Relaxed structures: Pmmn Ag3Sn(001) on Pmc21 ScAlN2(100) [wurtzite (11-20)]

1 cell of Ag3Sn(001) on 1 of ScAlN2(100), with [100] along [001]; the film is strained by +3.6% and −1.8% in the plane and −0.7% along its normal. The learned potential PET-MAD placed the film on the substrate, for up to three pairs of terminations. DFT then relaxed up to 6 Å on each side of the interface, with the rest of the substrate held and the rest of the film rigid, and the same atoms of each slab alone.

The interface (18 Ag, 12 Al, 24 N, 12 Sc and 6 Sn atoms), relaxed in r2SCAN+rVV10:
72
Lattice="4.9339 0 0 0 5.9155 0 0 0 48" pbc="T T F"
N 1.918 2.082 6.82
N 4.385 3.836 6.82
Al 0.166 2.229 7.128
Al 2.633 3.689 7.129
Sc 2.455 1.004 8.437
Sc 4.923 4.914 8.438
N 4.599 1.103 8.523
N 2.132 4.816 8.523
N 1.971 2.114 10.126
N 4.437 3.802 10.126
Al 0.088 2.025 10.178
Al 2.554 3.891 10.177
Sc 2.464 1.038 11.805
N 4.626 1.085 11.805
N 2.159 4.83 11.805
Sc 4.931 4.878 11.805
Al 0.092 2.013 13.466
N 1.97 2.132 13.466
N 4.437 3.784 13.466
Al 2.559 3.903 13.466
Sc 2.464 1.038 15.127
N 4.626 1.085 15.127
N 2.159 4.83 15.127
Sc 4.931 4.878 15.127
Al 0.092 2.013 16.788
N 1.97 2.132 16.788
N 4.437 3.784 16.788
Al 2.559 3.903 16.788
Sc 2.464 1.038 18.448
N 4.626 1.085 18.448
N 2.159 4.83 18.448
Sc 4.931 4.878 18.448
Al 0.092 2.013 20.109
N 1.97 2.132 20.109
N 4.437 3.784 20.109
Al 2.559 3.903 20.109
N 4.61 1.046 21.694
Sc 2.456 1.003 21.755
N 2.145 4.797 21.79
Sc 4.905 4.847 21.816
Al 0.062 1.91 23.371
Al 2.535 3.825 23.414
N 1.941 2.056 23.454
N 4.413 3.69 23.475
N 4.501 0.779 24.771
N 2.095 4.793 25.027
Sc 2.488 0.948 25.078
Sc 4.842 4.776 25.154
Sn 2.252 4.33 27.188
Ag 2.187 1.471 27.82
Ag 4.694 3.003 28.044
Ag 4.681 5.836 28.151
Ag 2.276 5.795 30.037
Ag 2.289 2.958 30.123
Sn 4.751 1.451 30.638
Ag 4.749 4.395 30.805
Ag 2.28 1.439 32.589
Sn 2.281 4.397 32.562
Ag 4.748 2.925 33.438
Ag 4.746 5.869 33.436
Ag 2.28 2.911 35.106
Ag 2.28 5.883 35.106
Sn 4.747 1.439 35.98
Ag 4.747 4.397 35.954
Ag 2.277 1.439 37.737
Sn 2.28 4.398 37.681
Ag 4.748 2.892 38.539
Ag 4.744 5.903 38.54
Ag 2.283 2.893 40.279
Ag 2.285 5.903 40.279
Ag 4.75 4.397 40.934
Sn 4.75 1.442 41.163

The strained slab of Pmmn Ag3Sn(001) alone (18 Ag and 6 Sn atoms), relaxed in r2SCAN+rVV10:
24
Lattice="4.9339 0 0 0 5.9155 0 0 0 26.88" pbc="T T F"
Sn 2.287 4.41 6.648
Ag 2.287 1.452 6.812
Ag 4.753 2.964 7.437
Ag 4.754 5.857 7.437
Ag 2.286 2.958 9.195
Ag 2.287 5.864 9.195
Sn 4.753 1.454 9.957
Ag 4.753 4.411 9.982
Sn 2.285 4.412 11.726
Ag 2.284 1.454 11.752
Ag 4.752 2.94 12.602
Ag 4.75 5.883 12.6
Ag 2.284 2.925 14.27
Ag 2.284 5.897 14.27
Sn 4.752 1.453 15.144
Ag 4.751 4.411 15.118
Sn 2.284 4.412 16.845
Ag 2.281 1.454 16.901
Ag 4.748 0.002 17.703
Ag 4.753 2.906 17.703
Ag 2.289 0.002 19.442
Ag 2.287 2.907 19.443
Ag 4.755 4.412 20.097
Sn 4.755 1.457 20.326

The interface (18 Ag, 12 Al, 24 N, 12 Sc and 6 Sn atoms), relaxed in r2SCAN+rVV10:
72
Lattice="4.9339 0 0 0 5.9155 0 0 0 48" pbc="T T F"
Sc 2.434 1.011 7.065
Sc 4.901 4.91 7.066
N 4.542 0.983 7.201
N 2.078 4.938 7.201
Al 0.052 1.985 8.745
N 1.951 2.125 8.703
N 4.422 3.794 8.703
Al 2.521 3.933 8.744
Sc 2.454 1.039 10.405
N 4.621 1.086 10.431
N 2.154 4.832 10.432
Sc 4.924 4.878 10.407
Al 0.092 2.013 12.069
N 1.97 2.132 12.069
N 4.437 3.784 12.069
Al 2.559 3.903 12.069
Sc 2.464 1.038 13.73
N 4.626 1.085 13.73
N 2.159 4.83 13.73
Sc 4.931 4.878 13.73
Al 0.092 2.013 15.391
N 1.97 2.132 15.391
N 4.437 3.784 15.391
Al 2.559 3.903 15.391
Sc 2.464 1.038 17.052
N 4.626 1.085 17.052
N 2.159 4.83 17.052
Sc 4.931 4.878 17.052
Al 0.092 2.013 18.713
N 1.97 2.132 18.713
N 4.437 3.784 18.713
Al 2.559 3.903 18.713
Sc 2.464 1.038 20.374
N 4.626 1.085 20.374
N 2.159 4.83 20.374
Sc 4.931 4.878 20.374
Al 0.091 2.027 22.014
N 1.974 2.121 22.041
Al 2.56 3.899 22.005
N 4.445 3.804 22.056
N 2.134 4.858 23.616
Sc 2.444 1.038 23.731
N 4.595 1.092 23.669
Sc 4.916 4.903 23.749
Al 0.085 2.141 25.164
Al 2.564 3.885 25.159
N 1.896 2.196 25.299
N 4.369 3.814 25.396
Sn 1.806 5.444 27.387
Ag 1.91 2.343 27.543
Ag 4.357 3.849 27.902
Ag 4.34 0.873 28.011
Ag 1.892 3.883 29.809
Ag 1.91 0.892 29.885
Sn 4.358 2.38 30.535
Ag 4.361 5.309 30.557
Sn 1.886 5.351 32.345
Ag 1.885 2.394 32.371
Ag 4.351 0.908 33.218
Ag 4.353 3.88 33.22
Ag 1.885 0.922 34.889
Ag 1.885 3.865 34.888
Ag 4.352 5.351 35.736
Sn 4.352 2.393 35.763
Ag 1.882 2.394 37.519
Sn 1.885 5.352 37.464
Ag 4.349 0.942 38.322
Ag 4.353 3.846 38.321
Ag 1.89 0.942 40.061
Ag 1.887 3.847 40.062
Ag 4.355 5.352 40.716
Sn 4.355 2.397 40.945
